Relaxed structures: amorphous SiO2/HfO2 with an oxide layer of 50% Ba and 50% Ge

Each slab has the added oxide between SiO2 below and HfO2 above. Learned potentials melted, quenched and relaxed it. DFT then relaxed only its middle, for up to 12 steps.

A slab (Ba4Ge4Hf24O108Si24), relaxed in r2SCAN:
164
Lattice="10.5 0 0 0 10.5 0 0 0 31" pbc="T T F"
O 4.485 0.013 5.493
O 4.401 7.62 5.556
O 4.502 2.638 6.04
O 2.312 8.982 6.134
Si 3.951 9.093 6.092
O 3.802 5.15 6.236
Si 5.057 1.201 6.49
O 6.688 1.162 6.655
Si 4.222 6.594 6.837
O 2.048 3.235 6.868
Si 3.596 3.694 6.884
O 0.42 6.954 7.27
Si 1.615 8.083 7.343
O 8.996 0.065 7.542
O 10.227 4.294 7.493
O 5.656 6.439 7.579
O 4.698 9.013 7.556
O 8.428 6.353 7.769
O 2.917 7.122 7.752
Si 7.608 0.792 7.971
O 4.47 0.941 8.008
Si 0.862 3.185 7.968
Si 9.959 5.845 8.009
O 0.916 9.347 8.144
O 0.477 1.61 8.151
Si 10.395 0.1 8.405
O 4.059 3.789 8.431
Si 6.963 6.134 8.471
Si 5.059 10.08 8.704
O 8.03 2.126 8.843
O 6.933 4.547 8.762
O 6.671 10.283 8.87
O 1.39 3.783 9.395
O 10.258 5.853 9.596
Si 7.132 3.217 9.658
O 6.837 7.135 9.71
O 5.726 2.512 9.945
Si 4.163 3.007 9.929
O 10.194 0.006 10.036
O 4.356 9.566 10.033
O 3.149 1.846 10.225
Si 1.012 5.103 10.278
O 2.161 6.231 10.557
O 8.565 8.733 10.94
O 7.878 3.551 11.062
Si 7.352 7.698 11.115
O 0.783 8.379 11.176
O 4.143 4.011 11.304
Si 9.994 9.418 11.293
Si 4.626 9.158 11.54
O 0.553 4.528 11.715
Si 1.949 7.4 11.689
Ba 1.304 1.626 11.782
O 6.024 8.385 11.797
O 7.85 6.467 11.995
O 3.349 8.22 12.021
O 4.697 10.442 12.5
Si 7.811 3.116 12.619
O 10.088 10.174 12.67
O 6.681 1.963 12.796
Si 4.018 3.799 12.93
O 9.26 2.443 13.011
O 1.535 6.583 13.053
Si 1.147 5.001 13.179
Si 5.405 1.148 13.42
O 4.175 2.223 13.383
O 2.458 4.085 13.351
O 7.691 4.379 13.651
Ge 7.923 6.159 13.703
O 4.93 4.699 13.861
O 0.031 4.411 14.183
Si 9.943 2.922 14.429
O 9.301 6.904 14.397
O 6.504 6.713 14.538
O 0.734 1.889 14.584
O 5.832 0.374 14.749
Ba 4.641 8.496 14.715
Ba 9.035 10.253 15.188
O 8.95 2.668 15.623
Hf 5.744 5.131 15.674
O 1.143 5.892 15.906
O 2.663 0.496 15.972
Si 1.573 1.686 16.009
O 0.435 8.711 16.216
O 2.319 3.099 16.299
O 6.349 3.415 16.316
O 3.815 5.494 16.307
Hf 9.981 6.985 16.364
Ge 2.222 4.79 16.643
O 7.982 5.652 16.703
O 3.342 8.496 16.795
O 8.227 8.256 16.873
O 0.5 1.043 17.053
O 5.635 6.8 17.194
Ba 5.212 1.108 17.284
Hf 8.2 3.56 17.39
Hf 1.713 9.704 17.441
Ge 7.327 7.02 17.73
O 10.069 4.087 17.823
Hf 3.645 7.008 17.994
O 2.317 5.308 18.347
O 8.439 1.796 18.39
O 10.153 6.769 18.366
O 7.017 4.386 18.812
O 2.05 8.098 18.919
O 0.14 9.867 18.857
O 2.974 0.227 18.967
O 1.442 2.558 18.991
O 4.498 2.979 19.016
Hf 10.191 1.413 19.186
O 6.169 0.032 19.349
Hf 0.612 4.596 19.427
O 7.315 7.161 19.469
O 4.557 7.905 19.53
Hf 0.103 8.055 19.837
Ge 5.774 3.848 19.86
Hf 3.018 2.025 20.116
Hf 3.282 9.26 20.464
O 10.026 3.202 20.555
O 5.115 5.284 20.744
O 0.446 6.189 20.741
Hf 7.256 0.486 20.8
O 9.315 0.429 20.855
O 6.681 2.647 20.885
Hf 5.964 7.373 20.941
O 2.036 4.045 20.96
O 1.454 8.985 21.217
O 3.915 0.392 21.474
O 1.577 1.372 21.488
O 6.981 9.049 21.643
O 4.24 2.885 21.682
O 9.601 8.194 21.773
O 4.13 8.172 22.085
Hf 0.572 2.997 22.271
Hf 3.338 4.671 22.401
Hf 0.168 10.024 22.597
Hf 0.286 6.582 22.742
O 6.685 6.708 22.727
O 6.836 0.933 22.842
Hf 5.982 2.985 22.805
O 2.292 6.303 22.987
Hf 3.195 1.212 23.222
O 10.385 4.637 23.268
Hf 8.057 8.255 23.303
O 10.343 1.469 23.365
O 2.443 3.14 23.394
O 5.077 4.764 23.496
O 1.909 10.267 23.526
O 7.865 3.344 23.56
O 0.823 8.178 23.773
Hf 2.914 8.336 23.777
O 8.999 9.935 23.921
O 4.911 1.955 24.046
O 9.121 6.677 24.009
Hf 5.951 0.02 24.459
Hf 8.633 1.593 24.48
Hf 5.718 6.477 24.519
O 4.031 10.069 24.477
O 6.516 8.548 24.63
Hf 8.757 4.72 24.694
O 3.964 7.209 25.021
O 7.103 5.479 25.493
O 7.191 0.901 25.65
O 9.355 3.064 25.599

A slab (Ba4Ge4Hf24O108Si24), relaxed in r2SCAN:
164
Lattice="10.5 0 0 0 10.5 0 0 0 29" pbc="T T F"
O 0.985 2.749 5.007
O 1.237 5.369 5.133
O 4.037 5.784 5.205
O 2.121 0.061 5.381
O 10.129 0.573 5.382
O 2.299 7.861 5.359
O 9.185 4.072 5.59
Si 1.067 1.28 5.716
Si 0.334 4.105 5.704
O 6.572 4.59 5.692
Si 2.515 6.272 5.682
O 8.583 8.67 5.686
O 7.373 2.01 5.769
O 6.233 7.219 5.753
Si 5.492 5.781 6.019
Si 7.741 3.559 6.22
O 6.373 9.893 6.226
Si 1.964 9.177 6.256
Si 9.562 9.841 6.294
Si 7.108 8.425 6.385
Si 7.122 0.737 6.784
O 0.416 9.106 6.806
O 8.574 0.166 7.311
O 1.441 1.63 7.285
O 0.587 4.054 7.305
O 2.531 6.176 7.299
O 5.068 5.57 7.579
O 2.905 9.26 7.582
O 3.155 3.699 7.849
O 7.752 3.458 7.876
O 7.347 8.009 7.945
O 6.284 1.317 8.04
Si 1.657 3.068 8.021
Si 3.575 5.255 8.133
Si 7.038 2.482 8.981
Si 7.741 7.874 9.508
O 1.251 2.871 9.554
O 3.361 5.637 9.688
Ba 3.675 9.842 9.719
O 6.304 3.716 9.83
O 9.276 7.364 9.806
O 7.835 1.54 10.048
O 6.791 6.588 9.977
O 8.728 4.834 10.146
O 7.562 9.287 10.307
Si 7.112 5.024 10.386
O 0.79 5.737 10.531
Si 9.71 6.039 10.652
Si 2.33 5.384 10.904
Si 7.218 0.288 10.96
Si 1.766 2.488 11.042
O 5.658 0.433 11.098
O 2.709 1.249 11.184
O 2.563 3.887 11.492
O 0.476 2.5 12.033
O 6.867 5.035 12.007
O 2.838 6.247 12.149
O 9.279 6.228 12.235
O 3.4 8.85 12.271
O 7.932 0.492 12.466
Si 7.861 5.898 12.957
Si 3.276 7.515 13.062
Ba 4.276 0.532 13.247
O 7.239 7.282 13.468
Si 0.41 2.72 13.638
Si 8.092 1.299 13.841
O 4.64 6.95 13.823
O 9.463 2.11 14.05
O 6.913 2.454 14.063
O 0.594 4.238 14.137
Ba 3.224 4.328 14.15
O 8.127 4.907 14.243
O 2.133 7.354 14.265
O 1.641 1.944 14.382
Si 5.961 7.803 14.362
O 5.74 9.336 14.394
Si 7.12 3.813 14.96
O 2.407 10.025 15.132
O 8.028 0.323 15.174
O 5.694 4.549 15.171
Ge 2.209 8.39 15.679
Ba 10.107 5.555 15.932
O 6.313 7.099 15.872
Hf 1.989 1.1 16.226
O 3.481 2.464 16.293
O 7.783 3.535 16.397
Ge 5.323 5.798 16.499
O 0.646 8.093 16.462
Ge 8.919 0.449 16.637
O 0.052 0.924 16.6
O 3.637 8.05 16.588
O 3.661 5.268 16.684
O 8.79 9.419 17.561
Hf 3.703 3.568 17.91
O 5.78 4.71 17.889
O 2.501 10.296 17.905
O 8.313 1.421 18.007
O 1.593 4.742 18.175
O 1.833 2.323 18.347
O 8.986 7.005 18.266
O 5.507 7.179 18.275
O 5.614 9.764 18.326
O 5.441 2.27 18.369
Hf 7.273 3.245 18.362
Hf 0.106 8.358 18.413
O 9.389 4.014 18.504
Hf 3.834 8.624 18.5
Hf 7.184 8.448 18.564
O 1.986 7.635 18.658
Ge 0.537 3.497 19.042
O 0.2 10.058 19.535
Hf 2.111 0.717 19.709
O 3.78 4.775 19.691
Hf 8.951 0.646 19.837
Hf 5.422 0.77 19.762
Hf 5.522 5.846 19.811
Hf 2.087 6 19.81
O 7.283 4.694 19.874
Hf 9.077 5.725 19.873
O 7.488 9.847 19.982
O 3.74 10.01 20.072
O 3.715 1.989 20.233
O 7.306 1.997 20.226
O 0.169 2.069 20.19
O 0.125 7.243 20.228
O 7.249 7.227 20.228
O 3.871 7.255 20.258
O 0.414 4.736 20.368
O 2.008 0.867 21.905
O 5.517 0.87 21.903
O 9.018 0.87 21.898
O 2.006 6.119 21.907
O 5.515 6.123 21.903
O 9.012 6.123 21.909
O 2.01 3.391 22.105
O 5.513 3.395 22.095
O 9.011 3.397 22.096
O 2.02 8.644 22.102
O 5.52 8.647 22.093
O 9.023 8.645 22.101
Hf 0.259 2.277 22.388
Hf 3.763 2.279 22.39
Hf 7.264 2.279 22.384
Hf 0.269 7.527 22.395
Hf 3.769 7.53 22.388
Hf 7.269 7.53 22.389
Hf 2.011 4.862 23.49
Hf 5.514 4.864 23.484
Hf 9.012 4.863 23.49
Hf 2.021 10.112 23.49
Hf 5.522 10.112 23.485
Hf 9.022 10.115 23.486
O 0.264 0.901 23.86
O 3.766 0.903 23.858
O 7.273 0.903 23.854
O 0.257 3.71 23.917
O 3.765 3.714 23.915
O 7.261 3.713 23.913
O 0.263 6.152 23.867
O 3.762 6.154 23.856
O 7.26 6.155 23.862
O 0.274 8.96 23.922
O 3.775 8.962 23.917
O 7.269 8.963 23.915

A slab (Ba4Ge4Hf24O108Si24), relaxed in r2SCAN:
164
Lattice="10.5 0 0 0 10.5 0 0 0 29" pbc="T T F"
O 3.092 10.142 5.036
O 5.09 1.649 5.054
O 2.459 2.173 5.069
O 7.808 2.2 5.318
O 2.63 7.328 5.343
Si 3.602 1.123 5.539
O 10.441 2.784 5.633
O 6.095 4.151 5.58
O 2.141 4.635 5.727
O 9.418 0.23 5.797
Si 6.279 2.517 5.77
O 0.182 6.115 5.789
Si 3.26 8.761 5.886
Si 1.507 3.139 5.966
Si 9.194 1.832 6.095
Si 1.749 6.162 6.119
O 4.846 8.746 6.11
O 8.343 5.433 6.226
O 9.32 8.074 6.353
O 6.265 6.781 6.526
Si 6.777 5.261 6.571
O 7.219 9.412 6.648
Si 9.443 6.507 6.725
Si 8.832 9.543 6.749
Si 6.088 8.315 7.016
O 3.617 1.126 7.17
O 6.202 2.205 7.369
O 2.619 8.9 7.364
O 1.699 2.822 7.561
O 8.988 1.961 7.72
O 1.749 6.509 7.727
O 6.53 4.688 8.07
Si 3.077 2.262 8.197
O 9.324 9.931 8.248
O 4.138 3.494 8.297
Si 5.746 3.326 8.447
O 9.465 6.393 8.356
Si 2.61 7.685 8.439
O 5.972 8.357 8.649
O 3.969 6.852 8.752
Si 9.209 0.914 8.97
O 0.012 1.498 9.734
O 2.477 2.172 9.679
Si 5.107 7.514 9.73
O 0.294 4.206 9.834
Si 9.84 5.607 9.8
O 1.867 8.091 9.773
O 6.102 2.828 9.905
O 8.101 0.81 10.14
Si 0.971 2.715 10.189
O 8.405 5.215 10.448
O 5.959 6.363 10.443
O 0.005 6.733 10.802
O 4.359 8.512 10.783
Si 1.442 7.4 11.185
O 3.192 0.368 11.282
Si 7.113 5.647 11.336
Si 5.804 2.869 11.482
Si 7.811 0.558 11.736
O 1.448 2.512 11.75
O 4.216 2.822 11.785
Si 3.407 9.359 11.796
O 2.287 6.232 11.904
O 7.564 9.428 11.896
Si 2.94 1.821 12.015
O 6.495 4.27 11.998
O 6.445 1.491 12.078
O 1.881 8.728 12.099
O 7.581 6.735 12.435
O 8.822 1.039 12.851
Si 7.908 8.259 13.006
O 4.214 9.37 13.197
O 4.512 6.508 13.485
O 2.897 1.415 13.593
Ge 2.801 6.021 13.593
O 9.314 8.304 13.741
O 2.636 4.348 13.848
Ba 0.335 0.052 14.019
O 6.736 8.445 14.16
Ge 5.583 7.251 14.643
Ge 3.834 9.716 14.848
O 1.894 6.807 14.857
Ba 7.087 1.623 14.993
Hf 2.936 2.856 15.036
O 5.021 3.515 15.232
O 0.947 2.495 15.253
O 4.584 0.612 15.528
O 6.44 6.027 15.548
O 2.312 9.352 15.553
O 4.583 8.271 15.71
Ba 9.394 6.761 16.007
O 9.393 0.628 16.191
Ge 5.279 4.855 16.303
O 3.797 5.755 16.597
Hf 2.706 7.497 16.639
O 8.451 3.189 16.678
Hf 10.366 2.593 16.873
O 3.042 2.663 17.024
Hf 3.917 0.936 17.489
O 0.894 7.653 17.484
O 8.153 8.546 17.691
O 5.718 1.829 17.848
O 0.485 4.281 17.762
O 6.024 4.554 17.843
O 2.196 0.091 17.928
Hf 9.136 10.402 18.01
Hf 7.339 3.127 18.428
O 0.034 1.369 18.497
O 4.902 9.804 18.599
O 3.279 7.553 18.743
O 7.777 1.008 18.79
O 9.607 6.532 19.421
O 8.791 3.832 19.51
Ba 3.819 4.198 19.485
Hf 0.934 7.849 19.483
Hf 8.178 7.896 19.543
Hf 1.734 0.941 19.624
O 3.753 1.483 19.55
O 9.795 9.193 19.553
Hf 5.856 0.85 19.73
Hf 0.064 4.541 19.692
O 6.36 6.902 19.662
Hf 4.884 8.193 19.759
O 1.423 2.937 20.231
O 6.396 2.721 20.268
O 1.5 6.057 20.25
O 1.765 9.549 20.324
O 6.689 9.494 20.317
O 0.079 0.937 21.894
O 5.328 0.932 21.906
O 0.074 4.433 21.894
O 5.324 4.427 21.908
O 0.076 7.935 21.896
O 5.325 7.923 21.907
O 2.608 0.932 22.09
O 7.856 0.93 22.099
O 2.604 4.436 22.092
O 7.851 4.427 22.107
O 2.606 7.935 22.092
O 7.854 7.929 22.102
Hf 1.49 2.683 22.373
Hf 6.739 2.678 22.394
Hf 1.489 6.184 22.375
Hf 6.739 6.178 22.394
Hf 1.491 9.684 22.376
Hf 6.743 9.68 22.39
Hf 4.074 0.93 23.486
Hf 9.332 0.931 23.485
Hf 4.073 4.432 23.488
Hf 9.331 4.428 23.486
Hf 4.073 7.931 23.488
Hf 9.329 7.93 23.486
O 0.127 2.684 23.851
O 2.927 2.683 23.902
O 5.369 2.678 23.866
O 8.184 2.677 23.919
O 0.126 6.182 23.852
O 2.927 6.185 23.907
O 5.37 6.176 23.866
O 8.185 6.182 23.916
O 0.125 9.686 23.851
O 2.926 9.682 23.91
O 5.369 9.68 23.857
O 8.183 9.682 23.916

A slab (Ba4Ge4Hf24O108Si24), relaxed in r2SCAN:
164
Lattice="10.5 0 0 0 10.5 0 0 0 29" pbc="T T F"
O 4.387 8.602 5.056
O 2.157 7.042 5.196
O 7.006 9.18 5.221
O 1.742 9.541 5.274
O 4.971 0.527 5.466
O 9.665 8.575 5.483
Si 2.89 8.423 5.631
Si 5.517 9.542 5.772
O 5.868 2.868 5.91
O 2.182 4.626 5.935
O 10.315 5.756 5.875
O 10.125 0.453 6.003
O 7.888 6.806 5.979
O 8.047 4.34 6.08
Si 8.16 8.385 6.054
Si 0.329 9.527 6.093
O 3.144 2.26 6.218
Si 1.388 6 6.173
Si 4.702 1.822 6.377
O 0.4 2.81 6.394
Si 8.85 5.644 6.544
Si 1.938 3.24 6.698
Si 7.188 3.207 6.802
Si 9.874 1.693 6.975
O 8.286 2.009 6.957
O 3.113 8.473 7.248
O 5.635 9.435 7.386
O 8.072 8.752 7.649
O 0.643 9.047 7.631
O 1.496 6.551 7.704
O 4.987 1.571 7.969
O 8.966 5.626 8.167
Si 1.843 8.073 8.172
O 1.97 3.516 8.283
O 6.578 3.609 8.271
O 10.328 1.296 8.46
Si 6.776 9.222 8.512
Si 5.544 2.61 9.097
O 9.396 3.305 9.399
O 7.289 10.472 9.393
O 6.132 8.148 9.539
Si 9.102 4.89 9.608
Si 2.556 3.186 9.716
O 4.192 3.258 9.765
O 1.939 8.2 9.789
Si 10.474 1.998 9.948
O 1.71 1.887 10.103
O 6.165 1.936 10.479
O 7.793 5.318 10.511
O 10.357 5.442 10.527
O 10.027 0.575 10.583
Si 6.835 0.489 10.848
O 2.196 4.291 10.873
Si 5.575 8.328 11.046
O 4.011 8.184 11.252
Si 2.407 8.221 11.352
O 10.46 2.948 11.506
Si 0.665 4.397 11.471
O 5.848 9.88 11.495
O 9.58 8.791 11.668
O 6.317 7.186 11.912
Si 9.518 10.416 11.903
O 7.996 0.616 11.987
Si 7.262 5.834 11.96
O 2.068 6.853 12.17
O 1.849 9.423 12.288
Ba 4.073 3.229 12.821
O 6.577 4.682 12.811
O 8.518 6.393 12.91
O 0.771 4.836 13.033
O 10.436 0.557 13.098
Ge 9.415 7.878 13.166
Si 1.471 0.024 13.49
Si 1.458 6.233 13.542
O 2.655 1.073 13.61
Ba 8.529 2.743 13.597
O 0.301 7.243 14.054
O 8.773 9.206 14.065
O 5.799 2.126 14.216
O 2.576 5.867 14.646
O 1.114 9.857 14.964
Ba 6.844 6.497 15.255
O 4.72 4.464 15.578
Ba 4.031 10.428 15.642
Ge 5.923 3.06 15.659
Hf 9.706 9.83 15.81
O 7.584 3.638 15.859
O 8.765 1.089 15.967
Ge 3.024 4.904 16.12
O 1.954 3.555 16.235
O 5.095 7.989 16.183
O 8.715 8.165 16.322
O 5.427 1.935 16.913
Hf 8.693 2.513 17.497
O 2.87 6.054 17.482
O 2.93 1.018 17.733
O 0.03 1.395 17.784
O 10.449 9.268 17.844
O 10.113 3.874 17.852
O 6.973 6.573 17.894
O 10.362 6.671 18.028
Hf 1.648 2.568 18.079
Hf 5.256 7.922 18.098
O 3.305 8.845 18.063
O 6.862 9.204 18.061
O 3.659 3.597 18.176
O 6.815 3.54 18.285
Hf 8.625 7.851 18.286
Hf 1.548 7.756 18.358
Ge 5.202 2.75 18.547
O 8.344 1.184 19.034
Hf 10.371 0.138 19.418
O 5.143 1.202 19.42
O 4.979 6.337 19.405
Hf 3.239 10.457 19.413
Hf 3.344 5.177 19.502
Hf 6.939 5.205 19.515
Hf 10.261 5.155 19.459
Hf 6.835 10.456 19.577
O 1.578 1.192 19.816
O 1.555 3.894 19.771
O 8.596 6.418 19.79
O 1.728 6.452 19.798
O 1.5 9.159 19.895
O 5.077 9.211 19.939
O 8.662 9.241 19.936
O 5.13 3.893 20.05
O 8.625 3.948 20.013
O 3.342 5.072 21.619
O 6.844 5.069 21.618
O 10.342 5.072 21.617
O 3.349 10.318 21.614
O 6.844 10.321 21.616
O 10.35 10.323 21.613
O 3.345 2.544 21.804
O 6.841 2.543 21.809
O 10.343 2.546 21.811
O 3.343 7.793 21.815
O 6.847 7.791 21.806
O 10.339 7.795 21.812
Hf 1.594 3.661 22.097
Hf 5.092 3.663 22.099
Hf 8.591 3.661 22.099
Hf 1.592 8.909 22.097
Hf 5.096 8.909 22.098
Hf 8.593 8.911 22.097
Hf 3.346 1.073 23.196
Hf 6.842 1.076 23.2
Hf 10.345 1.074 23.198
Hf 3.34 6.323 23.204
Hf 6.843 6.325 23.201
Hf 10.338 6.324 23.203
O 1.597 2.22 23.621
O 5.091 2.224 23.627
O 8.591 2.224 23.626
O 1.591 5.028 23.573
O 5.09 5.031 23.574
O 8.591 5.031 23.573
O 1.587 7.47 23.627
O 5.096 7.472 23.625
O 8.589 7.476 23.632
O 1.597 10.278 23.568
O 5.097 10.281 23.57
O 8.597 10.284 23.565

A slab (Ba4Ge4Hf24O108Si24), relaxed in r2SCAN:
164
Lattice="10.5 0 0 0 10.5 0 0 0 29" pbc="T T F"
O 2.104 0.169 5.119
O 1.002 2.716 5.056
O 2.278 7.878 5.078
O 9.487 4.816 5.174
O 1.642 5.239 5.185
O 3.65 2.209 5.322
O 10.461 9.365 5.381
Si 0.465 4.179 5.599
Si 2.14 1.703 5.671
Si 1.547 9.244 5.66
O 7.857 9.764 5.727
O 6.905 5.936 5.822
O 4.192 6.049 5.764
Si 2.596 6.413 5.783
O 9.032 7.354 5.764
O 5.622 3.816 5.921
Si 8.516 5.862 6.035
O 6.033 1.217 6.093
Si 9.152 8.893 6.193
Si 4.952 2.414 6.269
Si 5.515 5.344 6.436
Si 6.982 0.121 6.795
O 0.287 3.91 7.189
O 2.01 1.713 7.307
O 2.138 6.531 7.338
O 1.738 9.137 7.264
O 8.753 5.523 7.599
O 6.092 9.52 7.625
O 8.085 0.843 7.779
O 4.447 2.524 7.82
O 9.304 9.105 7.828
O 5.449 5.414 8.072
O 3.814 0.083 8.187
Si 2.284 7.912 8.161
Si 3.244 1.565 8.35
Si 9.769 4.477 8.289
O 3.886 8.082 8.409
Si 4.805 9.402 8.596
Si 8.938 10.364 8.833
O 9.06 3.299 9.119
O 0.074 5.393 9.354
O 1.389 7.831 9.468
O 10.355 0.232 9.616
Si 5.66 5.269 9.671
O 2.814 2.024 9.798
O 7.086 4.647 10.094
O 7.919 10.219 10.099
O 5.062 9.304 10.219
O 5.472 6.726 10.325
O 4.612 4.271 10.43
Si 8.262 3.626 10.51
Si 0.213 5.052 10.914
O 1.151 3.751 11.024
O 7.837 2.213 11.098
Si 1.553 7.751 11.059
Si 4.759 7.942 11.11
Si 0.254 0.069 11.215
Si 2.111 2.486 11.165
O 3.141 7.744 11.354
Si 7.914 0.608 11.509
O 9.27 4.518 11.483
O 0.835 6.384 11.626
O 0.845 9.099 11.618
O 1.38 1.145 11.678
Si 4.593 3.872 12.003
O 9.454 0.406 12.101
O 3.23 2.972 12.207
O 6.917 0.222 12.632
O 5.312 8.047 12.608
O 5.65 2.928 12.782
O 4.676 5.17 13.007
Ba 4.663 0.182 13.655
Hf 5.459 6.808 14.199
O 7.359 6.783 14.59
Hf 5.141 3.594 14.661
O 9.445 8.617 14.756
Ba 8.746 0.618 15.154
O 3.972 2.225 15.161
O 4.9 8.232 15.388
Ba 0.025 4.567 15.518
Si 8.46 7.632 15.518
O 6.232 0.155 15.601
O 0.934 1.336 15.578
O 6.816 3.312 15.558
O 4.597 5.39 15.557
O 1.938 6.458 15.745
Ba 1.344 8.908 16.021
O 2.314 3.873 16.378
Ge 5.979 9.2 16.436
O 9.279 6.589 16.48
Hf 2.473 1.826 16.629
Ge 3.063 5.444 16.557
O 7.581 8.496 16.595
O 3.337 10.48 16.629
Ge 6.962 3.363 17.329
O 8.7 3.626 17.293
O 9.415 0.867 17.874
O 6.44 1.851 17.985
O 6.067 4.649 18.097
O 5.471 8.96 18.107
O 3.381 5.553 18.253
O 2.483 8.635 18.306
O 1.187 2.008 18.367
O 10.193 8.624 18.39
O 0.117 4.969 18.458
Hf 9.458 6.716 18.549
O 3.625 1.633 18.636
Hf 3.8 10.13 18.598
Hf 9.836 2.809 18.759
Ge 9.389 10.117 19.057
O 7.77 7.146 19.293
Hf 4.8 4.933 19.618
O 7.762 10.026 19.678
O 8.345 2.423 19.933
Hf 6.604 1.538 19.955
Hf 1.533 5.205 20.006
Hf 6.424 8.417 19.95
Hf 1.473 8.524 19.994
Hf 2.2 1.921 20.1
O 3.014 3.823 20.147
O 2.563 10.338 20.22
O 0.004 6.83 20.34
O 5.322 10.278 20.336
O 5.495 3.19 20.43
O 2.519 6.848 20.353
O 5.299 6.771 20.386
O 10.493 10.217 20.409
O 0.441 3.273 20.462
O 1.323 1.546 22.095
O 6.57 1.542 22.083
O 1.326 5.044 22.102
O 6.573 5.049 22.086
O 1.323 8.539 22.095
O 6.572 8.541 22.09
O 4.043 1.535 22.284
O 9.299 1.545 22.285
O 4.049 5.038 22.292
O 9.3 5.041 22.289
O 4.047 8.535 22.29
O 9.298 8.543 22.283
Hf 5.16 3.287 22.567
Hf 10.417 3.293 22.584
Hf 5.166 6.788 22.578
Hf 10.417 6.792 22.58
Hf 5.161 10.287 22.573
Hf 10.415 10.292 22.575
Hf 2.579 1.534 23.68
Hf 7.826 1.541 23.669
Hf 2.582 5.035 23.685
Hf 7.827 5.041 23.672
Hf 2.579 8.533 23.681
Hf 7.83 8.542 23.672
O 6.535 3.294 24.035
O 1.287 10.291 24.047
O 6.535 10.297 24.041
O 1.287 3.286 24.059
O 3.731 3.281 24.102
O 8.975 3.29 24.105
O 1.287 6.793 24.057
O 3.731 6.783 24.108
O 6.536 6.793 24.051
O 8.976 6.793 24.099
O 3.73 10.284 24.105
O 8.976 10.292 24.098

A slab (Ba4Ge4Hf24O108Si24), relaxed in r2SCAN:
164
Lattice="10.5 0 0 0 10.5 0 0 0 29" pbc="T T F"
O 3.56 4.599 5.002
O 1.228 3.155 5.205
O 5.62 2.829 5.329
O 6.222 5.467 5.257
O 1.014 5.761 5.355
O 0.452 0.403 5.6
Si 5.069 4.354 5.649
O 6.392 0.08 5.713
Si 2.032 4.522 5.654
O 8.871 6.285 5.67
O 6.923 8.059 5.778
O 0.21 8.219 5.86
Si 7.275 6.494 6.011
Si 0.953 1.858 6.166
Si 10.4 6.647 6.157
Si 6.131 1.59 6.281
Si 10.399 9.663 6.533
Si 7.186 9.444 6.592
O 8.786 9.761 6.703
O 2.431 1.623 6.776
O 7.603 1.926 6.84
O 10.278 2.245 7.22
O 4.848 4.446 7.256
O 2.263 4.556 7.266
O 5.017 1.381 7.434
O 8.531 4.134 7.596
O 7.056 6.276 7.603
Si 8.781 2.547 7.728
O 0.083 6.417 7.767
Si 3.51 1.493 7.968
O 0.661 9.747 7.978
O 6.623 9.384 8.128
Si 3.548 4.322 8.225
Si 7.683 5.137 8.534
O 3.064 0.186 8.777
O 3.448 2.837 8.872
Si 1.561 10.242 9.248
O 8.655 2.183 9.28
Si 10.252 6.186 9.328
O 6.548 4.408 9.421
O 3.602 5.408 9.399
O 8.721 5.754 9.569
Si 6.787 9.535 9.75
O 0.747 1.043 9.796
O 0.692 5.056 9.992
O 6.914 0.568 10.315
O 10.345 7.47 10.271
O 5.39 8.923 10.3
O 8.165 8.858 10.316
O 1.784 9.238 10.476
Si 8.01 1.704 10.677
Si 6.481 4.295 11.038
Si 3.793 5.351 10.988
Si 0.393 1.452 11.318
Si 9.362 8.263 11.274
O 7.262 2.938 11.445
O 4.903 4.246 11.455
Si 0.94 4.564 11.517
O 4.156 6.819 11.503
O 9.276 1.206 11.582
O 0.689 2.996 11.557
O 7 5.667 11.676
Si 4.705 8.357 11.662
O 2.501 4.901 11.835
O 10.414 9.177 12.091
O 3.465 9.213 12.228
Si 1.718 9.532 12.15
O 1.434 0.675 12.294
O 8.543 7.536 12.513
O 6.021 8.108 12.605
O 0.053 5.232 12.689
Si 7.069 6.841 12.803
O 1.611 9.169 13.816
O 6.777 6.216 14.223
Ge 0.207 4.577 14.346
O 9.761 3.089 14.441
Ba 8.995 9.571 14.425
Ba 3.963 5.479 14.471
O 1.839 4.145 14.674
O 7.525 1.333 14.91
O 4.39 8.293 14.993
Ge 2.601 8.563 15.118
O 4.858 0.609 15.405
O 9.97 5.737 15.418
O 2.022 6.972 15.459
Ba 2.111 1.704 15.61
Ge 8.898 2.156 15.663
Ge 5.24 9.496 15.994
O 10.097 0.941 16.136
Hf 6.01 2.076 16.218
O 6.966 9.261 16.29
O 4.604 3.504 16.418
O 10.22 8.654 16.485
O 2.572 9.635 16.461
Ba 7.273 5.683 16.611
O 7.815 3.143 16.667
Hf 0.4 6.81 16.821
O 4.878 9.335 17.735
O 1.964 3.068 17.836
O 5.903 1.167 17.925
O 4.941 5.781 17.93
O 9.28 6.342 17.949
O 1.881 5.82 17.971
Hf 10.302 10.042 17.993
Hf 3.422 4.362 18.146
O 1.587 0.554 18.194
O 8.602 0.73 18.185
Hf 7.082 9.772 18.414
Hf 3.04 9.571 18.564
O 1.215 8.423 18.66
O 6.7 7.894 19.036
O 8.919 8.875 19.001
Hf 1.679 1.993 19.583
O 3.795 2.972 19.561
O 10.464 3.034 19.689
Hf 5.23 6.702 19.656
Hf 1.813 6.8 19.745
Hf 8.629 6.966 19.701
O 3.579 8.008 19.71
Hf 5.461 1.86 19.803
Hf 8.863 1.954 19.801
O 7.079 2.909 19.822
O 3.489 0.401 20.051
O 10.457 0.477 20.137
O 3.423 5.487 20.125
O 6.8 0.218 20.198
O 7.017 5.736 20.201
O 10.473 6.106 20.254
O 1.727 1.584 21.835
O 5.23 1.587 21.832
O 8.721 1.59 21.837
O 1.743 6.833 21.828
O 5.237 6.836 21.828
O 8.729 6.838 21.835
O 1.735 4.306 22.028
O 5.235 4.308 22.031
O 8.735 4.311 22.038
O 1.732 9.558 22.024
O 5.236 9.561 22.023
O 8.734 9.56 22.027
Hf 3.484 0.175 22.313
Hf 6.983 0.179 22.316
Hf 10.483 0.173 22.318
Hf 3.487 5.424 22.315
Hf 6.984 5.427 22.32
Hf 10.488 5.421 22.318
Hf 1.733 2.837 23.421
Hf 5.232 2.838 23.421
Hf 8.731 2.838 23.425
Hf 1.738 8.086 23.413
Hf 5.236 8.089 23.413
Hf 8.735 8.09 23.418
O 3.482 1.544 23.788
O 6.976 1.545 23.793
O 10.477 1.541 23.791
O 3.481 3.987 23.846
O 3.491 6.794 23.786
O 6.981 6.796 23.793
O 10.492 6.792 23.785
O 3.485 9.237 23.838
O 6.987 9.239 23.841
O 10.485 9.233 23.844
O 6.982 3.988 23.85
O 10.487 3.983 23.85
